Relaxed structures: P-3m1 Ba5Nb4O15(0001) on I-42d SiO2(101)

3 cells of Ba5Nb4O15(0001) on 4 of SiO2(101), with [01-10] along [010]; the film is strained by +1.1% and −2.5% in the plane and +0.8% along its normal. The learned potential PET-MAD placed the film on the substrate, for up to three pairs of terminations. DFT then relaxed up to 6 Å on each side of the interface, with the rest of the substrate held and the rest of the film rigid, and the same atoms of each slab alone.

The interface (30 Ba, 24 Nb, 170 O and 40 Si atoms), relaxed in r2SCAN+rVV10:
264
Lattice="-9.7713 0 0 -4.8856 -8.7825 0 0 0 60.48" pbc="T T F"
O -11.187 -6.924 7.365
O -6.301 -6.924 7.365
O -13.123 -8.435 8.678
O -8.237 -8.435 8.678
Si -11.746 -7.492 8.66
Si -6.86 -7.492 8.66
O -10.792 -8.552 9.557
O -5.907 -8.552 9.557
Si -9.273 -0.116 9.748
Si -4.388 -0.116 9.748
O -12.079 -6.423 9.921
O -7.193 -6.423 9.921
O -9.215 -1.656 10.262
O -4.329 -1.656 10.262
O -13.736 -7.893 11.356
O -8.851 -7.893 11.356
Si -12.434 -6.691 11.428
Si -7.548 -6.691 11.428
O -11.158 -3.329 11.437
O -6.272 -3.329 11.437
Si -9.934 -2.278 11.591
Si -5.048 -2.278 11.591
O -7.99 -5.33 12.16
O -3.104 -5.33 12.16
O -11.269 -7.283 12.379
O -6.383 -7.283 12.379
O -8.734 -2.9 12.45
O -3.848 -2.9 12.45
O -5.637 -0.977 12.373
O -0.752 -0.977 12.373
Si -7.429 -3.827 12.479
Si -2.543 -3.827 12.479
Si -10.018 -8.256 12.564
Si -5.133 -8.256 12.564
O -14.13 -8.075 13.959
O -9.244 -8.075 13.959
O -11.687 -3.684 13.959
O -6.801 -3.684 13.959
Si -9.771 -8.154 15.481
Si -4.886 -8.154 15.481
Si -7.329 -3.762 15.481
Si -2.443 -3.762 15.481
O -8.55 -4.814 15.551
O -3.664 -4.814 15.551
O -6.107 -0.422 15.551
O -1.221 -0.422 15.551
O -10.299 -6.716 15.989
O -5.413 -6.716 15.989
O -7.856 -2.325 15.989
O -2.97 -2.325 15.989
O -13.435 -8.618 16.427
O -8.55 -8.618 16.427
O -10.993 -4.227 16.427
O -6.107 -4.227 16.427
Si -9.771 -5.279 16.496
Si -4.886 -5.279 16.496
Si -7.329 -0.887 16.496
Si -2.443 -0.887 16.496
O -9.244 -5.357 18.019
O -4.359 -5.357 18.019
O -6.801 -0.966 18.019
O -1.916 -0.966 18.019
Si -9.771 -5.436 19.541
Si -4.886 -5.436 19.541
Si -7.328 -1.044 19.541
Si -2.443 -1.044 19.541
O -10.993 -6.487 19.611
O -6.107 -6.487 19.611
O -8.55 -2.096 19.611
O -3.664 -2.096 19.611
O -12.741 -8.389 20.049
O -7.856 -8.389 20.049
O -10.299 -3.998 20.049
O -5.413 -3.998 20.049
O -8.55 -5.901 20.487
O -3.664 -5.901 20.487
O -6.107 -1.509 20.487
O -1.221 -1.509 20.487
Si -12.214 -6.952 20.556
Si -7.329 -6.952 20.556
Si -9.771 -2.561 20.556
Si -4.886 -2.561 20.556
O -11.687 -7.03 22.079
O -6.801 -7.03 22.079
O -9.244 -2.639 22.079
O -4.359 -2.639 22.079
Si -12.411 -6.856 23.504
Si -7.525 -6.876 23.506
O -6.287 -3.464 23.614
O -11.196 -3.394 23.559
Si -9.875 -2.482 23.564
Si -4.99 -2.513 23.567
O -13.638 -7.859 23.728
O -8.739 -7.897 23.717
O -8.072 -5.381 23.687
O -3.152 -5.35 23.678
O -5.556 -1.008 23.854
O -0.636 -0.984 23.929
Si -7.507 -4.065 24.467
Si -2.584 -4.039 24.459
Si -9.971 -8.451 24.615
O -11.185 -7.175 24.649
O -8.723 -3.002 24.595
O -3.826 -3.001 24.606
Si -5.064 -8.413 24.674
O -6.325 -7.176 24.686
O -6.877 -4.662 25.841
O -11.595 -4.631 25.779
O -9.718 -8.761 26.131
O -14.538 -8.665 26.202
O -13.102 -6.623 26.348
Si -11.601 -6.171 26.289
Si -6.783 -6.195 26.344
O -8.204 -6.803 26.539
O -10.546 -6.637 27.335
O -5.63 -6.515 27.336
Si -9.29 -7.757 27.413
Si -4.313 -7.533 27.373
O -8.83 -8.457 28.674
O -13.473 -7.937 28.697
Ba -3.856 -0.838 31.17
Ba -13.602 -6.969 31.251
Ba -8.781 -3.878 31.442
O -6.452 -8.27 31.637
O -6.197 -5.452 31.634
O -11.398 -5.334 31.603
O -3.905 -3.603 31.612
O -6.49 -2.444 31.613
O -11.132 -8.38 31.663
O -8.763 -6.614 31.667
O -11.101 -2.522 31.651
O -8.779 -0.827 31.717
Nb -2.311 -3.852 32.449
Nb -7.124 -6.784 32.473
Nb -7.13 -0.978 32.492
Ba -10.438 -6.787 33.708
Ba -5.533 -3.869 33.719
Ba -0.669 -0.943 33.738
O -3.175 -5.354 33.95
O -8.059 -8.299 33.951
O -12.874 -8.193 33.973
O -5.579 -6.837 34.006
O -7.977 -5.261 33.961
O -10.435 -3.918 33.971
O -8.042 -2.448 33.963
O -3.096 -2.359 33.986
O -5.578 -0.998 34.003
Nb -3.928 -6.793 35.004
Nb -8.819 -3.874 35.023
Nb -3.927 -0.944 35.002
O -9.635 -8.261 36.253
O -4.75 -8.261 36.253
O -12.077 -6.798 36.253
Ba -7.194 -6.795 36.254
O -9.636 -5.333 36.253
O -4.749 -5.333 36.253
O -7.192 -3.871 36.253
Ba -2.309 -3.868 36.254
O -9.635 -2.406 36.253
O -4.75 -2.406 36.253
Ba -7.194 -0.94 36.254
O -2.306 -0.943 36.253
Nb -10.453 -6.796 37.498
Nb -5.567 -3.869 37.498
Nb -0.682 -0.941 37.498
O -6.359 -8.291 38.533
O -11.253 -8.226 38.532
O -8.81 -6.802 38.518
O -11.245 -5.363 38.533
O -6.367 -5.299 38.532
O -3.925 -3.875 38.518
O -6.359 -2.436 38.533
O -1.481 -2.371 38.532
O -8.81 -0.947 38.518
Ba -3.936 -6.794 38.725
Ba -8.821 -3.867 38.725
Ba -3.936 -0.939 38.725
Nb -7.207 -6.795 40.007
Nb -2.322 -3.867 40.007
Nb -7.207 -0.94 40.007
O -12.918 -8.304 40.847
O -7.994 -8.235 40.847
O -5.569 -6.774 40.837
O -8.032 -5.377 40.847
O -3.109 -5.308 40.847
O -10.455 -3.846 40.837
O -7.994 -2.38 40.847
O -3.147 -2.449 40.847
O -5.569 -0.919 40.837
Ba -10.462 -6.796 41.339
Ba -5.576 -3.868 41.339
Ba -0.69 -0.941 41.339
Ba -3.929 -6.794 43.011
Ba -8.815 -3.866 43.011
Ba -3.929 -0.939 43.011
O -11.281 -8.283 43.502
O -6.354 -8.213 43.501
O -8.82 -6.822 43.507
O -6.396 -5.356 43.502
O -11.24 -5.286 43.501
O -3.934 -3.895 43.507
O -6.354 -2.358 43.501
O -1.51 -2.428 43.502
O -8.82 -0.967 43.507
Nb -7.183 -6.796 44.34
Nb -2.297 -3.869 44.34
Nb -7.183 -0.941 44.34
Ba -10.454 -6.796 45.623
Ba -5.568 -3.868 45.623
Ba -0.682 -0.941 45.623
O -8.019 -8.296 45.814
O -12.913 -8.231 45.816
O -5.575 -6.792 45.828
O -3.133 -5.369 45.814
O -8.028 -5.303 45.816
O -10.461 -3.865 45.828
O -8.019 -2.442 45.814
O -3.142 -2.376 45.816
O -5.575 -0.937 45.828
Nb -3.937 -6.797 46.848
Nb -8.822 -3.869 46.848
Nb -3.937 -0.942 46.848
O -9.635 -8.261 48.095
O -4.75 -8.261 48.094
O -12.077 -6.798 48.095
Ba -7.194 -6.795 48.096
O -9.636 -5.333 48.094
O -4.749 -5.333 48.095
O -7.192 -3.871 48.095
Ba -2.309 -3.868 48.096
O -9.635 -2.406 48.095
O -4.75 -2.406 48.094
Ba -7.194 -0.94 48.096
O -2.306 -0.943 48.095
Nb -10.458 -6.799 49.336
Nb -5.572 -3.871 49.336
Nb -0.686 -0.944 49.336
O -6.312 -8.291 50.402
O -11.303 -8.185 50.378
O -8.815 -6.871 50.355
O -11.197 -5.363 50.402
O -6.418 -5.257 50.378
O -3.929 -3.943 50.355
O -6.312 -2.436 50.402
O -1.532 -2.33 50.378
O -8.815 -1.016 50.355
Ba -3.958 -6.795 50.625
Ba -8.844 -3.868 50.625
Ba -3.958 -0.94 50.625
Nb -7.241 -6.806 51.878
Nb -2.355 -3.878 51.878
Nb -7.241 -0.951 51.878
O -13.102 -8.414 52.694
O -7.856 -8.306 52.73
O -5.618 -6.551 52.678
O -8.217 -5.486 52.694
O -12.741 -5.378 52.73
O -10.503 -3.623 52.678
O -3.331 -2.559 52.694
O -7.856 -2.451 52.73
O -5.618 -0.696 52.678
Ba -10.539 -6.843 53.029
Ba -5.653 -3.916 53.029
Ba -0.768 -0.988 53.029

The strained slab of P-3m1 Ba5Nb4O15(0001) alone (30 Ba, 24 Nb and 90 O atoms), relaxed in r2SCAN+rVV10:
144
Lattice="-9.7713 0 0 -4.8856 -8.7825 0 0 0 35.84" pbc="T T F"
Ba -3.876 -6.769 7.121
Ba -8.761 -3.842 7.121
Ba -3.876 -0.914 7.121
O -11.405 -8.242 7.371
O -6.207 -8.136 7.408
O -8.786 -7.029 7.41
O -6.52 -5.315 7.371
O -11.092 -5.209 7.408
O -3.9 -4.101 7.41
O -1.634 -2.388 7.371
O -6.206 -2.282 7.408
O -8.786 -1.174 7.41
Nb -7.166 -6.802 8.223
Nb -2.28 -3.875 8.223
Nb -7.166 -0.947 8.223
Ba -10.444 -6.811 9.477
Ba -5.558 -3.884 9.477
Ba -0.672 -0.956 9.477
O -7.99 -8.348 9.716
O -12.965 -8.243 9.694
O -5.579 -6.751 9.739
O -3.105 -5.421 9.716
O -8.079 -5.316 9.694
O -10.464 -3.824 9.739
O -7.99 -2.493 9.716
O -3.194 -2.388 9.694
O -5.579 -0.896 9.739
Nb -3.944 -6.81 10.768
Nb -8.83 -3.882 10.769
Nb -3.944 -0.955 10.768
O -9.647 -8.279 12.001
O -4.762 -8.279 12.001
O -12.089 -6.816 12.001
Ba -7.206 -6.813 12.002
O -9.648 -5.351 12.001
O -4.761 -5.351 12.001
O -7.203 -3.889 12.001
Ba -2.321 -3.885 12.002
O -9.647 -2.424 12.001
O -4.762 -2.424 12.001
Ba -7.206 -0.958 12.002
O -2.318 -0.961 12.001
Nb -10.465 -6.814 13.246
Nb -5.579 -3.886 13.246
Nb -0.694 -0.959 13.246
O -6.371 -8.309 14.281
O -11.265 -8.244 14.28
O -8.822 -6.82 14.266
O -11.257 -5.381 14.281
O -6.379 -5.316 14.28
O -3.937 -3.892 14.266
O -6.371 -2.454 14.281
O -1.493 -2.389 14.28
O -8.822 -0.965 14.266
Ba -3.948 -6.812 14.473
Ba -8.833 -3.884 14.473
Ba -3.948 -0.957 14.473
Nb -7.219 -6.813 15.755
Nb -2.334 -3.885 15.755
Nb -7.219 -0.958 15.755
O -12.93 -8.322 16.595
O -8.006 -8.253 16.595
O -5.581 -6.791 16.585
O -8.044 -5.394 16.595
O -3.12 -5.325 16.595
O -10.466 -3.864 16.585
O -3.159 -2.467 16.595
O -8.006 -2.398 16.595
O -5.581 -0.936 16.585
Ba -10.474 -6.813 17.087
Ba -5.588 -3.886 17.087
Ba -0.702 -0.958 17.087
Ba -3.941 -6.812 18.759
Ba -8.827 -3.884 18.759
Ba -3.941 -0.957 18.759
O -11.293 -8.301 19.25
O -6.366 -8.231 19.249
O -6.407 -5.373 19.25
O -11.252 -5.304 19.249
O -6.366 -2.376 19.249
O -1.522 -2.446 19.25
O -8.832 -6.84 19.256
O -3.946 -3.913 19.256
O -8.832 -0.985 19.256
Nb -7.195 -6.814 20.088
Nb -2.309 -3.887 20.088
Nb -7.195 -0.959 20.088
Ba -10.466 -6.814 21.371
Ba -5.58 -3.886 21.371
Ba -0.694 -0.958 21.371
O -8.031 -8.314 21.562
O -12.925 -8.248 21.564
O -5.587 -6.81 21.576
O -3.145 -5.387 21.562
O -8.04 -5.321 21.564
O -10.473 -3.882 21.576
O -8.031 -2.459 21.562
O -3.154 -2.393 21.564
O -5.587 -0.955 21.576
Nb -3.948 -6.815 22.596
Nb -8.834 -3.887 22.596
Nb -3.949 -0.96 22.596
O -9.647 -8.279 23.843
O -4.762 -8.279 23.842
O -12.089 -6.816 23.843
Ba -7.206 -6.813 23.844
O -9.648 -5.351 23.842
O -4.761 -5.351 23.843
O -7.203 -3.889 23.843
Ba -2.321 -3.885 23.844
O -9.647 -2.424 23.843
O -4.762 -2.424 23.842
Ba -7.206 -0.958 23.844
O -2.318 -0.961 23.843
Nb -10.469 -6.816 25.084
Nb -5.584 -3.889 25.084
Nb -0.698 -0.962 25.084
O -11.315 -8.203 26.126
O -8.826 -6.888 26.103
O -6.429 -5.275 26.126
O -3.941 -3.961 26.103
O -1.544 -2.348 26.126
O -8.826 -1.033 26.103
O -6.324 -8.309 26.15
O -11.209 -5.381 26.15
O -6.324 -2.454 26.15
Ba -3.97 -6.813 26.373
Ba -8.855 -3.885 26.373
Ba -3.97 -0.958 26.373
Nb -7.253 -6.824 27.626
Nb -2.367 -3.896 27.626
Nb -7.253 -0.969 27.626
O -13.114 -8.432 28.442
O -5.629 -6.568 28.426
O -8.229 -5.504 28.442
O -10.515 -3.641 28.426
O -3.343 -2.577 28.442
O -5.63 -0.713 28.426
O -7.867 -8.324 28.478
O -12.753 -5.396 28.478
O -7.867 -2.469 28.478
Ba -10.551 -6.861 28.777
Ba -5.665 -3.933 28.777
Ba -0.78 -1.006 28.777

The interface (30 Ba, 24 Nb, 170 O and 40 Si atoms), relaxed in r2SCAN+rVV10:
264
Lattice="-9.7713 0 0 -4.8856 -8.7825 0 0 0 57.6" pbc="T T F"
O -11.681 -6.268 6.556
O -6.796 -6.268 6.556
Si -12.254 -6.561 7.949
Si -7.369 -6.561 7.949
O -13.494 -7.641 8.126
O -8.608 -7.641 8.126
O -11.11 -3.245 8.158
O -6.225 -3.245 8.158
Si -10.04 -2.191 8.611
Si -5.154 -2.191 8.611
O -5.521 -0.689 8.646
O -0.635 -0.689 8.646
O -8.03 -5.207 8.734
O -3.144 -5.207 8.734
O -8.594 -2.635 8.983
O -3.708 -2.635 8.983
Si -9.822 -7.939 9.105
Si -4.936 -7.939 9.105
O -11.121 -7.025 9.095
O -6.236 -7.025 9.095
Si -7.444 -3.815 9.123
Si -2.558 -3.815 9.123
O -14.155 -8.125 10.616
O -9.269 -8.125 10.616
O -11.702 -3.647 10.603
O -6.816 -3.647 10.603
Si -9.771 -8.154 12.15
Si -4.886 -8.154 12.15
O -8.55 -4.814 12.219
O -3.664 -4.814 12.219
Si -7.329 -3.762 12.15
Si -2.443 -3.762 12.15
O -6.107 -0.422 12.219
O -1.221 -0.422 12.219
O -10.299 -6.716 12.658
O -5.413 -6.716 12.658
O -7.856 -2.325 12.658
O -2.97 -2.325 12.658
O -13.435 -8.618 13.096
O -8.55 -8.618 13.096
O -10.993 -4.227 13.096
O -6.107 -4.227 13.096
Si -9.771 -5.279 13.165
Si -4.886 -5.279 13.165
Si -7.329 -0.887 13.165
Si -2.443 -0.887 13.165
O -9.244 -5.357 14.687
O -4.359 -5.357 14.687
O -6.801 -0.966 14.687
O -1.916 -0.966 14.687
Si -9.771 -5.436 16.21
Si -4.886 -5.436 16.21
Si -7.328 -1.044 16.21
Si -2.443 -1.044 16.21
O -10.993 -6.487 16.279
O -6.107 -6.487 16.279
O -8.55 -2.096 16.279
O -3.664 -2.096 16.279
O -12.741 -8.389 16.717
O -7.856 -8.389 16.717
O -10.299 -3.998 16.717
O -5.413 -3.998 16.717
Si -12.214 -6.952 17.225
Si -7.329 -6.952 17.225
O -8.55 -5.901 17.155
O -3.664 -5.901 17.155
Si -9.771 -2.561 17.225
Si -4.886 -2.561 17.225
O -6.107 -1.509 17.155
O -1.221 -1.509 17.155
O -11.687 -7.03 18.747
O -6.801 -7.03 18.747
O -9.244 -2.639 18.747
O -4.359 -2.639 18.747
O -13.435 -8.16 20.339
O -8.55 -8.16 20.339
Si -12.214 -7.109 20.27
Si -7.329 -7.109 20.27
O -10.993 -3.769 20.339
O -6.107 -3.769 20.339
Si -9.771 -2.718 20.27
Si -4.886 -2.718 20.27
O -12.741 -5.672 20.777
O -7.856 -5.672 20.777
O -10.298 -1.28 20.777
O -5.413 -1.28 20.777
O -10.995 -7.59 21.221
O -6.109 -7.575 21.216
O -8.538 -3.162 21.206
O -3.661 -3.178 21.202
Si -9.765 -8.631 21.283
Si -4.889 -8.624 21.292
Si -7.331 -4.233 21.283
Si -2.44 -4.231 21.302
O -14.162 -8.701 22.836
O -11.663 -4.253 22.804
O -6.825 -4.288 22.804
O -4.319 -0.006 22.787
O -8.732 -5.426 24.223
O -3.833 -5.282 24.18
Si -9.655 -8.752 24.333
Si -7.42 -4.53 24.294
Si -2.49 -4.408 24.316
Si -4.823 -8.656 24.401
O -5.858 -1.228 24.522
O -1.033 -1.041 24.639
O -10.389 -7.399 24.691
O -7.903 -2.992 24.802
O -2.912 -2.9 24.825
Si -7.343 -1.548 24.858
O -5.269 -7.275 24.99
O -8.332 -0.387 25.189
O -11.096 -4.956 25.25
O -6.241 -4.923 25.262
O -3.514 -0.359 25.262
Si -9.826 -5.974 25.37
Si -4.822 -5.732 25.439
Si -2.384 -1.508 25.412
O -9.174 -6.191 26.746
O -4.146 -5.493 26.801
Ba -9.285 -7.038 29.093
Ba -4.387 -4.435 29.078
Ba -9.362 -1.306 29.371
O -7.062 -2.779 29.544
O -7.033 -8.687 29.583
O -11.719 -8.601 29.596
O -11.859 -5.759 29.645
O -6.839 -5.636 29.634
O -1.923 -2.709 29.605
O -4.482 -1.554 29.562
O -4.454 -7.347 29.673
O -9.357 -4.365 29.689
Nb -7.699 -4.239 30.445
Nb -2.889 -1.365 30.413
Nb -12.57 -7.232 30.456
Ba -6.134 -7.208 31.676
Ba -11.011 -4.28 31.701
Ba -6.108 -1.357 31.677
O -13.446 -8.741 31.937
O -8.623 -8.657 31.926
O -8.574 -5.805 31.947
O -3.737 -5.705 31.937
O -3.679 -2.856 31.948
O -8.606 -2.768 31.929
O -1.241 -1.32 31.934
O -11.048 -7.197 31.988
O -6.158 -4.226 31.969
Nb -9.386 -7.213 32.962
Nb -4.502 -4.278 32.962
Nb -9.395 -1.351 32.985
O -10.215 -8.673 34.221
O -5.328 -8.673 34.222
Ba -12.659 -7.207 34.222
O -7.771 -7.21 34.221
O -10.214 -5.745 34.222
O -5.33 -5.745 34.221
Ba -7.774 -4.28 34.222
O -2.885 -4.283 34.221
O -10.215 -2.818 34.221
O -5.328 -2.818 34.222
O -7.771 -1.355 34.221
Ba -2.888 -1.352 34.222
Nb -6.146 -7.208 35.467
Nb -11.032 -4.281 35.467
Nb -6.146 -1.353 35.467
O -11.824 -8.703 36.501
O -6.946 -8.638 36.501
O -4.504 -7.214 36.487
O -6.938 -5.775 36.501
O -11.832 -5.711 36.501
O -9.389 -4.287 36.487
O -6.946 -2.783 36.501
O -2.053 -2.848 36.501
O -4.504 -1.359 36.487
Ba -9.4 -7.206 36.693
Ba -4.515 -4.279 36.693
Ba -9.4 -1.351 36.693
Nb -12.672 -7.207 37.976
Nb -7.786 -4.279 37.976
Nb -2.901 -1.352 37.976
O -8.611 -8.716 38.816
O -13.459 -8.647 38.815
O -11.034 -7.186 38.805
O -3.726 -5.789 38.816
O -8.573 -5.72 38.815
O -6.148 -4.258 38.805
O -8.611 -2.861 38.816
O -3.688 -2.792 38.815
O -1.262 -1.331 38.805
Ba -6.155 -7.208 39.307
Ba -11.041 -4.28 39.307
Ba -6.155 -1.353 39.307
Ba -9.394 -7.206 40.979
Ba -4.508 -4.278 40.979
Ba -9.394 -1.351 40.979
O -6.975 -8.695 41.47
O -11.819 -8.625 41.47
O -4.513 -7.234 41.476
O -11.86 -5.768 41.47
O -6.933 -5.698 41.47
O -9.399 -4.307 41.476
O -6.975 -2.84 41.47
O -2.048 -2.77 41.47
O -4.513 -1.379 41.476
Nb -12.648 -7.208 42.309
Nb -7.762 -4.281 42.309
Nb -2.877 -1.353 42.309
Ba -6.147 -7.208 43.592
Ba -11.033 -4.28 43.592
Ba -6.147 -1.353 43.592
O -13.484 -8.709 43.783
O -8.607 -8.643 43.784
O -11.04 -7.204 43.797
O -8.598 -5.781 43.783
O -3.721 -5.715 43.784
O -6.154 -4.277 43.797
O -3.712 -2.854 43.783
O -8.607 -2.788 43.784
O -1.269 -1.349 43.797
Nb -9.401 -7.209 44.817
Nb -4.516 -4.281 44.817
Nb -9.401 -1.354 44.817
O -10.215 -8.673 46.063
O -5.328 -8.673 46.063
Ba -12.659 -7.207 46.064
O -7.771 -7.21 46.063
O -10.214 -5.745 46.063
O -5.33 -5.745 46.063
Ba -7.774 -4.28 46.064
O -2.885 -4.283 46.063
O -10.215 -2.818 46.063
O -5.328 -2.818 46.063
O -7.771 -1.355 46.063
Ba -2.888 -1.352 46.064
Nb -6.151 -7.211 47.305
Nb -11.037 -4.283 47.305
Nb -6.151 -1.356 47.305
O -6.997 -8.597 48.346
O -4.508 -7.283 48.324
O -11.882 -5.67 48.346
O -9.394 -4.355 48.324
O -6.997 -2.742 48.346
O -4.508 -1.428 48.324
O -11.777 -8.703 48.371
O -6.891 -5.775 48.371
O -2.005 -2.848 48.371
Ba -9.422 -7.207 48.594
Ba -4.537 -4.28 48.594
Ba -9.422 -1.352 48.594
Nb -12.705 -7.218 49.846
Nb -7.82 -4.291 49.846
Nb -2.934 -1.363 49.846
O -11.082 -6.963 50.647
O -6.197 -4.035 50.647
O -1.311 -1.108 50.647
O -13.32 -8.718 50.698
O -3.91 -5.898 50.662
O -8.435 -5.79 50.698
O -8.796 -2.971 50.662
O -3.549 -2.863 50.698
O -3.91 -0.043 50.662
Ba -6.232 -7.255 50.997
Ba -11.118 -4.328 50.997
Ba -6.232 -1.4 50.997
